Relaxed surfaces of AgZnBSiO5 (P65)

Miller indices refer to the conventional cell with roughly a = 14.8 Å, c = 4.9 Å. A slab's termination, or an adsorbate's site, needn't be the most stable one. Unless it was free, the lattice is the bulk crystal's, which may come from another functional.

A (10-11) slab (18 Ag, 18 B, 90 O, 18 Si and 18 Zn atoms), relaxed in r2SCAN with the first 63 atoms held:
162
Lattice="14.5535 0 0 7.2768 13.5665 0 0 0 28.2951" pbc="T T F"
O 11.808 5.896 11.503
O 5.425 1.801 11.561
O 16.485 8.348 11.576
O 8.561 5.86 11.667
B 12.945 5.163 11.768
O 8.392 8.463 11.863
O 3.398 3.397 12.08
O 18.432 9.997 12.153
O 11.817 11.82 12.156
B 9.414 1.234 12.433
O 3.637 5.727 12.471
Ag 15.093 10.519 12.484
Zn 10.263 5.979 12.642
O 8.172 0.69 12.676
Ag 6.737 3.246 12.679
O 13.632 5.315 12.946
B 3.531 4.442 12.956
Zn 17.12 7.213 13.051
B 8.885 8.5 13.141
O 10.013 2.076 13.336
Ag 6.408 6.13 13.331
O 10.022 7.786 13.452
O 13.27 7.925 13.546
B 18.3 9.841 13.507
Si 12.269 11.714 13.715
O 13.906 11.652 13.862
O 10.144 4.674 14.019
Si 13.991 6.513 13.985
O 18.194 8.574 14.039
O 15.57 6.804 14.071
O 8.198 9.2 14.1
Zn 14.973 13.257 14.245
O 3.619 4.178 14.299
Zn 11.567 8.508 14.336
O 18.211 10.956 14.301
Si 9.561 3.225 14.395
O 11.686 10.402 14.439
O 7.924 3.371 14.459
O 11.79 13.03 14.547
Ag 15.422 8.873 14.941
Ag 8.685 5.881 15.232
O 5.345 6.056 15.191
O 16.405 12.656 15.342
O 6.382 0.663 15.388
O 13.438 6.169 15.478
Zn 4.71 7.893 15.481
B 5.139 0.101 15.586
Si 4.43 4.748 15.589
Si 17.4 11.428 15.63
Si 7.839 9.044 15.679
Zn 6.857 2.468 15.841
O 10.04 2.841 15.903
O 6.261 8.892 15.941
Ag 13.146 10.36 16.149
O 5.425 3.658 16.224
O 11.808 7.753 16.166
O 16.485 10.205 16.24
O 8.561 7.717 16.33
B 12.945 7.02 16.432
O 8.392 10.32 16.527
O 3.398 5.255 16.743
O 4.541 0.111 16.82
O 18.432 11.854 16.816
O 5.276 2.766 7.531
O 11.263 9.88 7.528
O 3.82 4.501 7.838
Ag 5.898 5.187 7.831
O 16.789 7.598 8.014
Ag 15.111 8.808 7.952
O 16.196 11.921 7.986
O 7.973 5.32 8.068
B 4.267 3.284 8.279
O 12.677 4.151 8.301
B 16.951 12.843 8.324
Zn 16.876 5.525 8.436
Ag 6.675 1.707 8.469
O 13.698 10.19 8.617
O 10.394 0.274 8.718
Zn 10.894 4.111 8.673
B 8.771 6.181 8.738
O 15.32 4.647 8.819
O 10.137 5.909 8.788
Si 12.072 10.043 8.869
B 17.692 7.824 9.025
Si 13.794 4.859 9.215
O 13.478 6.498 9.212
O 9.672 2.835 9.296
O 3.832 2.707 9.481
O 3.642 6.66 9.521
O 8.268 7.267 9.452
Zn 14.929 11.375 9.484
Zn 11.591 6.87 9.567
O 18.009 9.066 9.564
O 8.048 0.73 9.663
Si 9.553 1.32 9.762
O 11.705 11.324 9.849
O 11.776 8.755 9.853
Ag 7.748 3.993 10.099
Ag 14.961 7.43 10.383
O 16.354 10.826 10.698
O 5.546 4.252 10.766
O 13.541 4.411 10.801
Zn 4.804 6.061 10.845
O 13.69 12.273 10.76
Si 4.508 2.983 10.935
B 12.393 11.811 10.903
Si 7.859 7.176 11.025
Si 17.365 9.594 10.962
Zn 6.805 0.536 11.213
O 10.088 1.032 11.254
O 6.276 7.121 11.323
Ag 12.753 8.59 11.644
B 9.389 3.29 17.027
O 18.236 7.591 17.144
Ag 6.674 5.01 17.263
Zn 10.269 7.881 17.338
Ag 15.174 12.222 17.426
O 8.268 2.604 17.463
O 9.769 4.464 17.646
B 3.6 6.309 17.596
O 13.609 7.114 17.63
Zn 17.144 9.074 17.711
B 8.94 10.38 17.768
Ag 6.599 7.833 17.968
O 10.165 9.824 18.028
B 18.104 11.7 18.123
O 13.224 9.705 18.224
Si 5.084 0.219 18.336
O 6.653 0.54 18.414
Si 14.034 8.343 18.579
O 7.735 6.079 18.668
O 15.611 8.467 18.742
O 18.129 10.458 18.692
O 8.183 10.956 18.787
O 17.613 12.793 18.81
Si 9.261 5.413 18.908
O 10.275 6.692 18.908
Zn 8.266 1.514 19.005
O 4.39 1.625 19.026
O 3.841 6.079 18.961
Zn 11.622 10.685 18.961
O 11.938 12.523 19.226
B 5.195 2.521 19.478
O 6.003 3.332 19.948
Ag 15.794 10.416 19.87
Si 4.584 6.959 20.107
O 13.428 7.96 20.148
Ag 9.333 8.084 20.24
Si 7.489 10.49 20.163
Ag 14.158 12.345 20.185
O 8.944 4.585 20.253
Si 16.835 12.699 20.281
Zn 7.092 5.012 20.387
O 6.037 10.966 20.379
O 8.945 0.609 20.484
O 18.673 8.396 20.452
B 12.538 8.792 20.556
Zn 18.786 10.391 20.585
O 11.686 9.662 20.801
O 5.697 6.18 20.871
O 8.298 9.623 21.167
O 17.686 11.828 21.312

A (0001) slab (18 Ag, 18 B, 90 O, 18 Si and 18 Zn atoms), relaxed in r2SCAN with the first 70 atoms held:
162
Lattice="14.5535 0 0 -7.2768 12.6037 0 0 0 29.2997" pbc="T T F"
B -1.609 5.006 11.747
O -2.745 5.784 11.772
Si 7.839 7.164 11.797
Ag 6.737 2.887 11.884
O 8.561 5.69 11.91
O 6.261 6.926 11.984
Zn 0.42 11.609 12.024
O 10.013 1.557 12.061
O -2.763 11.286 12.219
B 3.531 3.896 12.584
O 3.637 5.27 12.608
Si 2.847 9.397 12.633
O 1.932 8.035 12.747
Ag -1.408 8.213 12.72
O 1.852 10.645 12.82
O -0.922 4.711 12.897
Zn 10.263 5.441 12.86
O 8.392 8.036 13.056
B -2.138 11.494 13.42
O -0.895 12.089 13.445
Si 9.561 2.233 13.47
O 7.924 2.345 13.584
Ag 6.408 5.325 13.557
O 3.619 3.154 13.734
O 10.144 3.719 13.657
Zn 2.567 6.436 13.697
O 3.878 9.354 13.893
Si -0.562 5.44 14.306
O 10.022 6.819 14.281
B 8.885 7.598 14.257
O -1.284 6.913 14.42
Ag 0.539 9.717 14.394
Zn 6.857 0.995 14.533
O 1.016 5.678 14.494
O -2.736 11.046 14.571
O 10.04 1.318 14.729
Si 4.43 3.207 15.143
O 3.64 7.334 15.118
B 3.746 8.708 15.094
Ag 8.685 4.391 15.23
O 5.425 1.959 15.33
O 5.345 4.569 15.257
Zn -2.987 7.163 15.37
O 8.198 7.893 15.407
O -1.115 4.568 15.566
B 9.414 1.11 15.93
O 8.172 0.515 15.955
Si -2.285 10.371 15.98
Ag 0.868 7.278 16.067
O -0.648 10.259 16.093
Zn 4.71 6.168 16.207
O -2.868 8.885 16.167
O 3.658 9.45 16.244
O 3.398 3.25 16.402
B -1.609 5.006 16.767
O -2.745 5.784 16.791
Si 7.839 7.164 16.816
Ag 6.737 2.887 16.903
O 8.561 5.69 16.93
O 6.261 6.926 17.003
Zn 0.42 11.609 17.043
O 10.013 1.557 17.08
O -2.763 11.286 17.239
B 3.531 3.896 17.603
O 3.637 5.27 17.628
Ag -1.408 8.213 17.74
Si 2.847 9.397 17.653
O 1.932 8.035 17.766
O 1.852 10.645 17.84
Zn 10.263 5.441 17.88
O 2.462 10.658 6.563
Ag 0.372 10.693 6.828
O 2.369 7.912 7.115
O 3.077 4.924 7.203
Si 2.588 9.41 7.488
O -1.631 10.384 7.458
O 10.478 3.517 7.928
B 3.169 3.926 7.925
O -1.536 5.256 7.997
Zn 11.188 5.25 8.207
O -0.968 12.489 8.209
O 8.131 6.347 8.337
Zn 2.326 6.483 8.329
Ag -1.149 8.604 8.383
B -1.691 11.37 8.427
Si 9.541 2.585 8.718
O 7.969 2.705 8.716
O 3.377 2.931 8.729
Ag 6.211 5.78 8.734
O 3.157 9.657 8.982
O 0.984 5.475 9.133
O 10.274 6.642 9.207
Si -0.607 5.522 9.273
B 8.894 6.916 9.278
Zn 6.823 1.181 9.375
O -2.458 11.178 9.581
O 10.079 1.483 9.735
O 4.642 4.907 9.827
O -1.005 7.066 9.808
O 3.472 7.45 9.905
B 3.442 8.805 10.036
Si 4.286 3.355 10.083
O 5.556 2.395 10.209
Ag 8.154 4.464 10.152
O 8.387 7.694 10.346
Zn -2.938 7.273 10.407
O -1.079 4.593 10.561
O 8.167 0.556 10.872
B 9.386 1.147 10.921
Ag 0.687 7.664 11.029
Si -2.187 10.391 10.97
Zn 4.56 6.383 11.15
O -2.926 8.968 11.158
O 3.683 9.412 11.246
O -0.589 10.167 11.211
O 3.371 3.217 11.405
O -0.885 4.769 17.918
O 8.45 7.954 18.116
B -2.096 11.577 18.388
O -0.931 12.263 18.444
Si 9.6 2.217 18.509
O 7.954 2.296 18.614
Ag 7.453 4.728 18.619
O 3.987 3.228 18.723
O 10.248 3.691 18.656
Zn 2.556 6.358 18.748
O 3.77 9.298 19.005
Ag 0.477 9.318 19.135
Si -0.635 5.551 19.307
B 8.594 7.239 19.288
O 9.849 6.654 19.486
O -1.573 6.874 19.502
O 0.887 5.875 19.618
O -2.624 11.013 19.58
Zn 6.752 1.151 19.706
O 10.057 1.251 19.738
O 5.836 4.92 20.075
O 7.541 7.013 20.118
B 3.181 8.787 20.147
Si 4.699 3.643 20.176
O 3.162 7.414 20.35
O -1.199 4.488 20.533
O 5.519 2.309 20.605
Zn -3.281 7.222 20.581
Si -2.008 10.01 20.649
Ag 9.476 4.237 20.812
Zn 1.479 11.122 20.83
O 8.211 0.242 20.857
B 9.242 1.249 20.887
O 2.403 9.544 21.001
O -0.477 10.094 21.012
O 3.587 4.281 21.147
Si 6.753 5.968 21.153
Ag 0.867 7.559 21.23
B -2.125 4.971 21.278
O -2.949 8.944 21.265
Zn 4.044 6.062 21.463
O 9.301 2.13 21.858
O -2.977 5.638 21.891
O 7.793 5.078 21.957
O 5.659 6.76 22
Ag 7.167 2.893 22.186

A (20-21) slab (18 Ag, 18 B, 90 O, 18 Si and 18 Zn atoms), relaxed in r2SCAN with the first 78 atoms held:
162
Lattice="14.5535 0 0 7.2768 16.1132 0 0 0 28.568" pbc="T T F"
O 5.345 3.496 11.523
Si 9.561 0.556 11.581
O 7.924 0.714 11.6
Ag 8.685 3.341 11.613
O 8.392 7.965 11.568
Ag 15.093 10.113 11.567
O 13.438 3.688 11.766
O 11.808 5.403 11.966
O 8.561 5.416 12.133
Si 4.43 2.36 12.283
B 12.945 4.779 12.432
Si 12.269 11.612 12.4
Zn 14.973 13.243 12.461
O 13.906 11.596 12.559
B 18.3 9.76 12.743
B 8.885 8.37 12.78
O 11.79 13.113 12.815
O 3.637 5.522 12.941
Zn 10.263 5.813 13.032
O 10.04 0.625 13.136
Zn 17.12 7.112 13.066
Zn 6.857 0.25 13.184
O 5.425 1.501 13.207
O 3.398 3.179 13.241
O 18.211 11.057 13.18
O 10.022 7.777 13.285
O 13.27 7.937 13.334
O 13.659 14.505 13.273
O 13.632 5.265 13.516
O 8.198 9.317 13.496
O 11.686 10.567 13.472
Ag 6.408 6.157 13.649
O 18.194 8.7 13.618
B 12.416 14.024 13.625
O 16.405 12.986 13.685
B 3.531 4.432 13.778
Ag 6.737 3.207 13.859
Zn 11.567 8.724 13.922
B 9.414 1.21 14.205
Si 13.991 6.713 14.164
O 15.57 7.016 14.162
Si 17.4 11.893 14.316
Ag 15.422 9.248 14.395
O 8.172 0.76 14.595
O 10.144 4.962 14.728
O 10.013 2.277 14.826
O 11.817 14.39 14.803
O 3.619 4.568 15.14
Si 7.839 9.625 15.052
Ag 13.146 11.021 15.122
Zn 4.71 8.466 15.196
O 6.261 9.556 15.347
O 16.485 10.899 15.253
O 18.432 12.644 15.328
O 5.345 6.624 15.45
Si 9.561 3.683 15.507
O 7.924 3.842 15.526
Ag 8.685 6.468 15.54
O 8.392 11.092 15.495
Ag 15.093 13.24 15.493
O 13.438 6.816 15.692
O 11.808 8.531 15.893
O 8.561 8.543 16.06
Si 4.43 5.488 16.209
Si 12.269 14.74 16.326
Zn 7.697 0.257 16.387
B 12.945 7.906 16.359
O 13.906 14.723 16.485
O 4.514 0.127 16.742
B 8.885 11.498 16.706
B 18.3 12.887 16.669
O 18.19 8.649 16.868
Zn 10.263 8.94 16.958
Zn 17.12 10.24 16.993
Zn 6.857 3.378 17.11
O 10.04 3.752 17.062
O 5.425 4.628 17.133
O 18.211 14.184 17.107
O 6.273 2.911 6.562
O 4.806 0.025 7.033
Zn 4.942 1.896 7.373
O 8.879 2.202 7.433
Si 7.462 2.97 7.615
O 7.749 4.527 8.069
O 13.703 8.336 8.058
Si 12.263 15.418 8.417
O 16.515 5.673 8.495
Ag 7.402 0.449 8.648
O 12.691 13.934 8.614
Zn 14.824 9.746 8.712
O 3.568 2.144 8.818
Ag 14.489 6.24 8.758
O 15.707 14.701 8.854
B 8.634 5.052 8.974
Si 12.404 8.234 8.987
Zn 9.764 2.369 9.055
O 11.522 6.972 9.138
Zn 2.529 3.764 9.224
B 3.006 6.18 9.217
O 13.637 11.223 9.18
Zn 14.279 13.181 9.242
O 9.802 4.388 9.297
O 12.995 4.385 9.265
O 11.808 9.663 9.36
O 17.866 7.51 9.46
O 8.291 6.216 9.603
O 16.433 9.773 9.566
O 11.412 16.058 9.635
O 3.788 5.183 9.742
B 12.463 10.834 9.773
B 3.725 1.247 9.855
Ag 6.469 2.551 9.908
O 15.398 3.155 9.932
Zn 11.356 5.263 10.001
B 16.172 14.477 10.122
Si 13.999 3.705 10.266
Si 17.249 8.66 10.424
O 10.248 1.781 10.738
O 15.579 13.347 10.686
O 11.887 11.442 10.829
O 17.095 15.236 10.823
Si 7.847 6.509 11.137
O 3.527 1.601 11.158
Ag 13.892 7.611 11.184
Zn 4.802 5.332 11.313
O 6.276 6.48 11.428
O 18.309 9.473 11.377
O 16.207 7.911 11.454
O 10.191 10.951 16.959
O 3.488 6.333 17.238
O 13.402 11.121 17.167
O 6.408 1.512 17.259
O 11.543 13.704 17.301
O 9.335 0.196 17.397
O 13.62 8.447 17.447
B 4.07 7.554 17.577
O 18 11.903 17.567
B 5.41 0.649 17.696
Ag 6.262 9.595 17.711
O 8.111 11.909 17.731
Zn 11.635 11.869 17.727
B 9.322 4.554 17.945
Si 17.141 14.969 17.967
Si 14.04 9.919 18.07
O 15.645 10.067 18.195
O 8.064 4.313 18.342
O 9.949 5.765 18.367
O 5.159 7.685 18.384
Ag 6.462 5.972 18.527
O 10.019 8.401 18.814
Ag 16.137 12.135 18.942
O 5.441 0.163 18.981
Si 9.246 7.048 19.039
Ag 8.665 10.34 19.084
O 16.584 14.323 19.286
Ag 12.067 14.277 19.442
O 13.407 10.279 19.545
Ag 14.587 15.253 19.479
O 11.957 12.161 19.714
O 7.882 7.029 19.774
B 13.241 11.66 19.769
O 14.269 12.542 19.876

A (12-31) slab (18 Ag, 18 B, 90 O, 18 Si and 18 Zn atoms), relaxed in r2SCAN with the first 59 atoms held:
162
Lattice="15.3948 0 0 3.6059 17.3085 0 0 0 24.5917" pbc="T T F"
Zn 16.032 13.126 10.364
O 7.794 6.576 10.481
O 15.807 9.085 10.469
O 9.312 14.424 10.655
Zn 7.392 14.84 10.734
O 17.238 14.54 10.761
Si 3.397 14.945 10.844
O 2.647 3.15 11.037
O 16.942 11.488 10.957
B 13.847 17.291 11.083
O 7.555 2.749 11.197
O 10.151 11.914 11.203
O 3.509 16.52 11.245
O 9.783 1.248 11.345
B 6.811 7.062 11.302
O 5.628 6.367 11.432
Zn 13.188 14.468 11.399
Si 16.114 10.218 11.595
O 6.606 10.905 11.578
O 14.554 13.152 11.703
Si 10.031 13.438 11.758
O 7.002 8.267 11.929
O 4.531 9.36 11.942
Ag 4.713 12.087 11.853
Ag 4.506 0.185 12.021
Ag 10.809 16.237 12.05
O 13.739 16.283 12.017
O 4.042 14.107 12.103
O 11.462 14.086 12.099
Si 8.557 1.941 12.159
O 14.728 10.835 12.187
Si 6.116 9.571 12.329
B 3.584 17.089 12.488
Ag 5.802 2.799 12.604
Si 2.615 3.672 12.577
B 14.462 12.113 12.603
O 1.752 5.047 12.703
O 7.157 14.811 12.715
O 16.994 9.653 12.815
O 14.348 0.587 12.915
O 7.654 0.819 12.954
Ag 16.865 14.427 12.976
O 4.125 4.03 13.121
Zn 4.825 5.867 13.103
O 9.097 13.496 13.092
O 9.121 2.956 13.301
Zn 3.212 8.755 13.267
Zn 5.342 14.921 13.333
O 4.65 16.792 13.309
O 3.118 6.844 13.44
B 1.952 6.117 13.536
B 8.24 14.482 13.501
O 2.002 2.581 13.586
Ag 17.722 11.641 13.573
Zn 14.396 16.378 13.819
O 6.158 9.828 13.936
O 14.17 12.337 13.924
O 4.069 0.368 14.111
Zn 2.15 0.784 14.189
O 10.313 10.368 6.911
O 3.486 11.197 7.108
O 12.652 11.809 7.054
O 10.277 13.069 7.098
Ag 11.626 14.684 7.091
Si 11.079 11.689 7.46
Ag 5.833 8.379 7.714
Si 4.818 11.687 7.732
O 12.586 16.546 7.729
O 5.076 13.258 7.839
Ag 8.983 14.816 7.758
O 14.967 15.208 7.838
Zn 14.12 11.197 7.908
O 8.07 16.754 7.867
O 3.652 8.412 7.96
Zn 9.093 9.547 7.982
O 7.166 3.285 8.114
B 7.432 4.544 8.213
O 7.988 7.994 8.176
O 8.644 5.269 8.264
O 15.404 9.913 8.251
O 5.949 10.797 8.384
O 6.427 5.654 8.48
Si 2.668 7.378 8.649
O 16.541 7.833 8.636
O 15.133 12.875 8.637
B 14.584 14.089 8.558
Si 13.786 16.067 8.634
Ag 10.75 16.944 8.769
Si 7.825 6.548 8.872
Ag 17.67 11.205 8.872
B 15.861 8.993 9.094
O 11.147 11.539 9.129
B 5.265 13.825 9.105
Si 4.167 0.22 9.225
O 3.384 1.684 9.27
O 3.173 6.055 9.273
O 13.498 14.554 9.401
O 8.877 10.876 9.457
O 4.269 14.663 9.506
Zn 6.421 2.428 9.63
O 14.297 17.047 9.803
O 5.65 0.635 9.946
Zn 4.909 5.387 9.862
Ag 4.166 9.294 9.891
B 10.054 11.448 9.92
Zn 7.149 11.561 9.859
O 6.325 13.427 9.861
O 4.754 3.489 9.99
B 3.579 2.778 10.086
O 6.963 16.621 10.314
O 11.923 0.636 14.042
O 6.263 6.107 14.25
Si 13.521 0.913 14.271
O 15.334 14.758 14.403
B 8.601 3.154 14.609
O 16.499 6.405 14.59
B 5.183 10.406 14.7
O 3.049 13.182 14.717
O 8.508 15.148 14.682
Zn 7.965 0.337 14.835
Zn 10.733 1.934 14.888
O 13.615 2.422 14.883
O 3.976 9.724 14.914
O 8.041 4.281 15.007
Si 14.61 13.427 15.083
Ag 18.492 15.405 15.143
Si 8.452 16.681 15.13
O 5.323 11.683 15.159
O 5.265 14.357 15.236
O 12.974 16.381 15.161
O 8.881 2.055 15.432
O 14.188 0.059 15.527
Si 6.678 5.153 15.464
O 5.535 3.958 15.641
Si 4.459 13.003 15.614
Ag 5.881 2.003 15.742
O 9.857 17.22 15.658
Ag 3.44 4.058 15.866
O 13.35 14.127 15.854
O 15.634 12.762 16.134
B 13.098 2.54 16.236
Si 1.452 6.097 16.16
Zn 3.117 8.736 16.203
B 13.411 15.491 16.15
O 11.741 2.551 16.397
O 1.634 0.603 16.45
Zn 15.317 1.484 16.544
Zn 17.381 12.8 16.53
Ag 16.165 15.838 16.543
O 1.487 4.59 16.585
O 7.424 16.678 16.557
B 6.305 17.261 16.588
O 2.774 6.973 16.651
O 6.832 5.916 16.866
O 15.636 7.118 16.914
O 16.696 9.411 16.892
Ag 4.838 6.456 16.979
B 16.083 8.319 16.95
O 3.757 12.836 17.079
Ag 10.933 0.716 17.316
O 13.983 2.482 17.25
O 14.032 15.949 17.274

A (20-21) slab (18 Ag, 18 B, 90 O, 18 Si and 18 Zn atoms), relaxed in r2SCAN with the first 89 atoms held:
162
Lattice="14.5535 0 0 7.2768 16.1132 0 0 0 29.1274" pbc="T T F"
Zn 17.12 7.112 11.449
O 10.04 0.625 11.519
Zn 6.857 0.25 11.567
O 5.425 1.501 11.59
O 3.398 3.179 11.624
O 18.211 11.057 11.563
O 10.022 7.777 11.668
O 13.27 7.937 11.717
O 13.659 14.505 11.656
O 13.632 5.265 11.899
O 8.198 9.317 11.879
O 11.686 10.567 11.855
Ag 6.408 6.157 12.032
O 18.194 8.7 12.001
B 12.416 14.024 12.008
O 16.405 12.986 12.068
Ag 6.737 3.207 12.242
B 3.531 4.432 12.161
Zn 11.567 8.724 12.305
Si 13.991 6.713 12.547
O 15.57 7.016 12.545
B 9.414 1.21 12.588
Si 17.4 11.893 12.699
Ag 15.422 9.248 12.778
O 8.172 0.76 12.978
O 10.144 4.962 13.111
O 10.013 2.277 13.209
O 11.817 14.39 13.186
Si 7.839 9.625 13.435
O 3.619 4.568 13.523
Ag 13.146 11.021 13.505
Zn 4.71 8.466 13.579
O 16.485 10.899 13.636
O 6.261 9.556 13.73
O 18.432 12.644 13.711
O 5.345 6.624 13.833
Si 9.561 3.683 13.89
O 7.924 3.842 13.909
Ag 8.685 6.468 13.923
O 8.392 11.092 13.878
Ag 15.093 13.24 13.876
O 13.438 6.816 14.075
O 11.808 8.531 14.276
O 8.561 8.543 14.443
Si 4.43 5.488 14.592
B 12.945 7.906 14.742
Si 12.269 14.74 14.709
Zn 7.697 0.257 14.77
O 13.906 14.723 14.868
O 4.514 0.127 15.125
B 8.885 11.498 15.089
B 18.3 12.887 15.052
O 18.19 8.649 15.251
Zn 10.263 8.94 15.341
O 10.04 3.752 15.445
Zn 17.12 10.24 15.376
Zn 6.857 3.378 15.493
O 5.425 4.628 15.516
O 18.211 14.184 15.49
O 6.382 1.519 15.583
O 3.398 6.306 15.55
O 10.022 10.904 15.594
O 13.27 11.064 15.644
O 13.632 8.392 15.825
O 8.198 12.445 15.806
O 11.686 13.694 15.782
B 5.139 1.038 15.934
O 18.194 11.828 15.928
O 9.128 0 15.994
Ag 6.408 9.284 15.958
B 3.531 7.559 16.087
Ag 6.737 6.334 16.168
Zn 11.567 11.851 16.231
B 9.414 4.338 16.515
Si 13.991 9.84 16.473
O 15.57 10.143 16.471
Si 17.4 15.02 16.625
Ag 15.422 12.375 16.704
O 8.172 3.887 16.904
O 10.144 8.09 17.037
O 4.541 1.404 17.113
O 10.013 5.404 17.135
O 3.619 7.695 17.449
Si 7.839 12.753 17.362
Ag 13.146 14.148 17.431
Zn 19.264 11.594 17.506
O 16.485 14.026 17.562
O 18.432 15.771 17.637
O 6.261 12.683 17.657
O 17.706 8.144 7.579
B 3.504 6.924 7.794
O 3.85 5.753 8.008
O 8.7 6.065 8.19
O 15.644 9.73 8.34
Ag 13.711 10.707 8.27
Ag 9.53 4.193 8.532
Ag 5.775 0.624 8.899
Si 16.827 8.825 8.886
O 15.87 13.601 9.149
Ag 10.179 9.682 9.222
O 11.747 11.153 9.238
B 16.639 14.577 9.151
O 17.445 15.584 9.162
O 9.719 2.196 9.286
O 3.914 1.551 9.387
Si 7.849 6.628 9.409
O 6.249 6.764 9.4
Ag 7.416 2.93 9.479
Zn 4.903 5.425 9.664
O 16.359 7.536 9.728
O 8.539 8.168 9.834
O 17.964 9.601 9.768
O 7.891 0.354 9.91
Si 9.458 0.803 9.979
O 5.478 3.648 10.107
Ag 14.36 8.926 10.146
O 11.569 5.039 10.468
Si 4.461 2.401 10.612
Si 12.252 11.589 10.729
O 8.152 5.727 10.786
O 13.886 11.536 10.823
Zn 14.931 13.117 10.841
B 8.92 8.421 11.149
B 18.143 9.766 11.115
B 12.592 5.099 11.158
O 11.792 13.102 11.199
O 3.695 5.54 11.343
Zn 9.934 5.758 11.379
Ag 10.874 1.603 16.713
O 7.816 7.418 17.408
O 8.255 14.447 17.482
Si 9.36 6.869 17.754
O 5.244 9.774 17.819
Ag 9.262 9.93 17.974
O 13.393 9.872 17.985
O 11.668 11.471 18.219
B 9.246 14.631 18.248
O 8.91 12.095 18.422
Zn 7.539 3.223 18.47
Si 4.537 8.509 18.524
B 12.925 11.021 18.55
Si 4.92 1.752 18.661
O 4.342 3.392 18.88
O 6.496 1.856 18.954
O 10.216 14.608 19.041
B 5.27 4.245 19.076
O 6.352 4.868 19.205
O 17.627 11.743 19.161
Zn 7.211 7.022 19.292
Zn 10.677 12.649 19.342
Zn 16.24 13.556 19.333
O 13.805 14.603 19.31
O 9.111 6.709 19.351
O 5.461 7.615 19.444
B 17.694 10.519 19.404
O 13.754 11.744 19.351
O 17.902 9.266 19.544
O 4.182 0.864 19.741
Zn 12.047 15.266 20.005
Si 13.723 13.185 20.167
O 12.134 13.347 20.677
O 15.193 13.181 20.844
